Relaxed point defects in LiSiAsTe (Pca21)

Each is one defect in a periodic cell, named by the atoms that it adds and removes. Nearby atoms may have rearranged, and its site needn't be the most stable one. Unless it was free, the lattice is the bulk crystal's, which may come from another functional.

Si in place of one Te atom (As16Li16Si17Te15, charge -1, atomic moments summing to 0.3 μB), relaxed in r2SCAN:
64
Lattice="0 0 12.6118 -6.7972 -9.3955 6.3059 6.7972 -9.3955 6.3059" pbc="T T T"
Te 0.054 -3.274 2.412
Si -0.669 -1.002 3.066
As -0.503 -0.989 5.47
Te -0.09 -6.13 5.615
Li -2.829 -6.074 5.951
Li 3.974 -6.01 6.149
Li 0.678 -3.341 6.118
Si 0.643 -8.416 6.237
As 3.866 -10.404 8.609
As -2.89 -10.326 8.632
As 0.483 -8.417 8.65
Te 0.128 -12.638 8.702
Te -3.358 -6.115 8.752
Te 3.615 -6.181 8.886
Te 0.367 -3.201 8.869
Li -3.982 -12.74 8.975
Li -0.608 -5.967 9.19
Li 2.772 -12.721 9.349
Si -0.631 -10.389 9.405
Si 2.747 -8.451 9.382
Si -4.046 -8.403 9.404
Si -0.632 -0.992 9.38
Te -3.444 -12.646 11.772
As -0.468 -10.407 11.82
As -3.882 -8.456 11.802
As 2.903 -8.436 11.774
As -0.517 -0.963 11.781
Te -0.103 -15.541 11.97
Te -0.203 -6.189 11.963
Te 3.197 -12.639 12.069
Li 4.087 -6.067 12.084
Li 0.525 -3.359 12.244
Li -2.944 -6.007 12.405
Si 0.66 -17.837 12.55
Si -2.736 -10.397 12.556
Si 4.045 -10.36 12.562
Si 0.656 -8.438 12.571
Li 0.53 -12.752 12.762
As 0.495 -17.851 14.945
As 3.886 -10.392 14.948
As -2.877 -10.305 14.934
Te 3.529 -6.173 14.943
As 0.507 -8.47 14.954
Li -0.374 -15.349 15.21
Te -3.334 -6.087 15.158
Si -0.282 -12.708 15.294
Li 2.427 -12.694 15.275
Li -0.575 -6.111 15.452
Si -0.589 -10.502 15.649
Si -4.098 -8.399 15.646
Li -3.437 -12.74 15.701
Si 2.766 -8.413 15.686
Te 3.249 -12.614 18.038
As -3.904 -8.452 18.047
Te 0.01 -15.548 18.058
As -0.47 -10.359 18.058
As 2.91 -8.404 18.097
Te -3.526 -12.665 18.466
Li 0.531 -12.711 18.583
Si 0.644 -17.821 18.822
Si -2.712 -10.355 18.839
Si 4.014 -10.381 18.82
As 0.425 -17.787 21.221
Li -0.598 -15.386 21.847

Si in place of one As atom (As15Li16Si17Te16, charge -1), relaxed in r2SCAN:
64
Lattice="0 0 12.6118 -6.7972 -9.3955 6.3059 6.7972 -9.3955 6.3059" pbc="T T T"
Te 0.048 -3.25 2.524
Si -0.62 -0.88 3.033
As -0.489 -0.957 5.439
Te -0.111 -6.162 5.59
Li 4.095 -6.057 6.048
Li 0.57 -3.325 5.971
Li -2.811 -6.054 6.126
Si 0.66 -8.422 6.222
As 3.893 -10.369 8.627
As -2.914 -10.317 8.628
As 0.488 -8.426 8.62
Te 0.13 -12.622 8.731
Te 0.096 -3.266 8.721
Te 3.474 -6.145 8.768
Te -3.212 -6.134 8.863
Li -4.03 -12.665 9.161
Li 2.845 -12.744 9.209
Li -0.505 -6.054 9.233
Si -0.657 -10.368 9.367
Si -4.134 -8.399 9.366
Si 2.741 -8.438 9.372
Si -0.645 -1.003 9.4
Te -0.043 -15.52 11.707
As -0.502 -10.369 11.768
As 2.913 -8.457 11.769
As -3.897 -8.437 11.766
As -0.47 -0.921 11.788
Te -3.493 -12.646 11.902
Te 3.273 -12.643 11.948
Te -0.049 -6.146 11.962
Li -2.788 -6.082 12.289
Li 0.534 -12.775 12.352
Li 3.894 -6.068 12.378
Li 0.572 -3.279 12.45
Si -2.757 -10.367 12.534
Si 4.077 -10.375 12.536
Si 0.664 -8.444 12.534
Si 0.648 -17.753 12.587
Si 0.453 -17.724 14.938
As -2.919 -10.364 14.929
As 3.897 -10.358 14.928
As 0.492 -8.475 14.93
Te -3.276 -6.158 15.036
Te 0.079 -12.692 15.084
Te 3.422 -6.135 15.106
Li 2.822 -12.759 15.413
Li -4.005 -12.716 15.52
Li -0.557 -6.084 15.458
Li -0.651 -15.465 15.748
Si -0.662 -10.405 15.686
Si -4.039 -8.416 15.706
Si 2.742 -8.433 15.7
As -0.493 -10.364 18.082
As -3.891 -8.42 18.093
As 2.923 -8.437 18.09
Te -3.513 -12.634 18.245
Te 3.349 -12.642 18.172
Te -0.155 -15.525 18.452
Li 0.641 -12.706 18.6
Si 4.075 -10.372 18.848
Si 0.659 -17.843 18.863
Si -2.748 -10.351 18.855
As 0.507 -17.873 21.249
Li -0.601 -15.48 21.563

Si in place of one Li atom (As16Li15Si17Te16, charge +3), loosely relaxed in r2SCAN:
64
Lattice="0 0 12.6118 -6.7972 -9.3955 6.3059 6.7972 -9.3955 6.3059" pbc="T T T"
Te 0.073 -3.272 2.773
Si -0.668 -0.939 3.139
Te -0.053 -6.219 5.357
As -0.524 -0.812 5.515
Li 0.502 -3.303 5.848
Li -2.754 -6.056 5.87
Li 3.931 -6.051 6.108
Si -6.123 -8.503 6.256
Si 0.705 -8.366 6.278
As 3.888 -10.356 8.644
Te -0.107 -3.283 8.606
As -2.945 -10.483 8.667
As 0.481 -8.38 8.662
Te -3.138 -6.272 8.659
Te 3.426 -6.124 8.851
Si -0.671 -10.341 9.338
Li -3.999 -12.866 9.407
Li 2.901 -12.717 9.376
Si -4.007 -8.463 9.377
Si 2.74 -8.427 9.408
Li -0.506 -6.008 9.412
Si -0.691 -1.004 9.363
As -0.469 -10.435 11.755
As -3.861 -8.428 11.768
As 2.909 -8.388 11.79
As -0.481 -1.074 11.779
Te -0.14 -15.592 12.039
Te -3.484 -12.67 12.106
Te 3.198 -12.599 12.096
Te -0.179 -6.148 12.105
Li 4.058 -5.989 12.194
Li -2.909 -6.087 12.402
Si -2.725 -10.361 12.532
Si 0.657 -8.454 12.517
Li 0.517 -12.815 12.563
Si 4.023 -10.3 12.601
Li 0.683 -3.395 12.681
As 0.533 -17.862 14.949
Li -0.648 -15.487 14.943
As -2.892 -10.366 14.922
As 0.507 -8.453 14.913
As 3.843 -10.302 14.982
Te 3.569 -6.117 14.979
Te -3.473 -6.115 15.123
Li -0.721 -6.109 15.113
Li 3.079 -12.854 15.178
Li -4.176 -12.698 15.299
Te 0.17 -12.724 15.625
Si -0.647 -10.339 15.716
Si -4.056 -8.446 15.714
Si 2.76 -8.34 15.7
Te 0.062 -15.344 17.976
Te -3.534 -12.671 18.08
As -0.512 -10.313 18.126
As -3.863 -8.473 18.102
As 2.931 -8.373 18.101
Te 3.179 -12.579 18.185
Si 0.6 -12.565 18.411
Si 0.697 -17.719 18.896
Si -2.818 -10.471 18.884
Si 4.071 -10.279 18.877
Te 0.197 -12.604 21.061
As 0.482 -17.83 21.292
Li -0.552 -15.476 21.932

Si in place of one Li atom (As16Li15Si17Te16, charge +2, atomic moments summing to 0.5 μB), relaxed in r2SCAN:
64
Lattice="0 0 12.6118 -6.7972 -9.3955 6.3059 6.7972 -9.3955 6.3059" pbc="T T T"
Te 0.095 -3.275 2.7
Si -0.665 -0.957 3.122
Te -0.037 -6.168 5.388
As -0.529 -0.897 5.503
Li -2.75 -6.064 5.89
Li 0.515 -3.32 5.85
Si -6.139 -8.509 6.245
Li 3.954 -6.046 6.173
Si 0.703 -8.338 6.266
Te 0.201 -12.586 8.536
As 3.887 -10.36 8.638
Te -0.084 -3.283 8.615
As -2.934 -10.459 8.659
As 0.483 -8.362 8.657
Te -3.166 -6.261 8.677
Te 3.453 -6.125 8.9
Si -0.661 -10.328 9.343
Li -3.977 -12.846 9.396
Li 2.889 -12.71 9.372
Si -4.023 -8.465 9.384
Si 2.738 -8.432 9.409
Li -0.522 -6.002 9.407
Si -0.685 -1.005 9.368
As -0.462 -10.421 11.754
As -3.875 -8.455 11.776
As 2.909 -8.408 11.789
As -0.497 -1.078 11.779
Te -0.14 -15.597 12.027
Te -3.484 -12.67 12.091
Te 3.197 -12.619 12.087
Te -0.205 -6.154 12.104
Li 4.087 -6.026 12.199
Li -2.975 -6.067 12.387
Si -2.711 -10.365 12.535
Si 0.656 -8.449 12.53
Li 0.513 -12.792 12.624
Si 4.021 -10.328 12.597
Li 0.722 -3.409 12.62
As 0.522 -17.869 14.936
As -2.883 -10.35 14.922
As 0.512 -8.439 14.923
As 3.851 -10.302 14.98
Te 3.572 -6.11 14.971
Li -0.605 -15.492 15.073
Te -3.442 -6.113 15.139
Li -0.698 -6.104 15.139
Li 3.015 -12.826 15.194
Li -4.147 -12.687 15.275
Te 0.168 -12.683 15.429
Si -0.633 -10.345 15.696
Si -4.058 -8.441 15.704
Si 2.769 -8.333 15.696
Te 0.056 -15.449 18.062
Te -3.473 -12.664 18.069
As -0.509 -10.263 18.107
As -3.879 -8.475 18.094
As 2.938 -8.359 18.099
Te 3.101 -12.558 18.174
Si 0.486 -12.56 18.465
Si 0.672 -17.783 18.865
Si -2.794 -10.444 18.876
Si 4.044 -10.297 18.865
As 0.486 -17.848 21.266
Li -0.528 -15.463 21.893
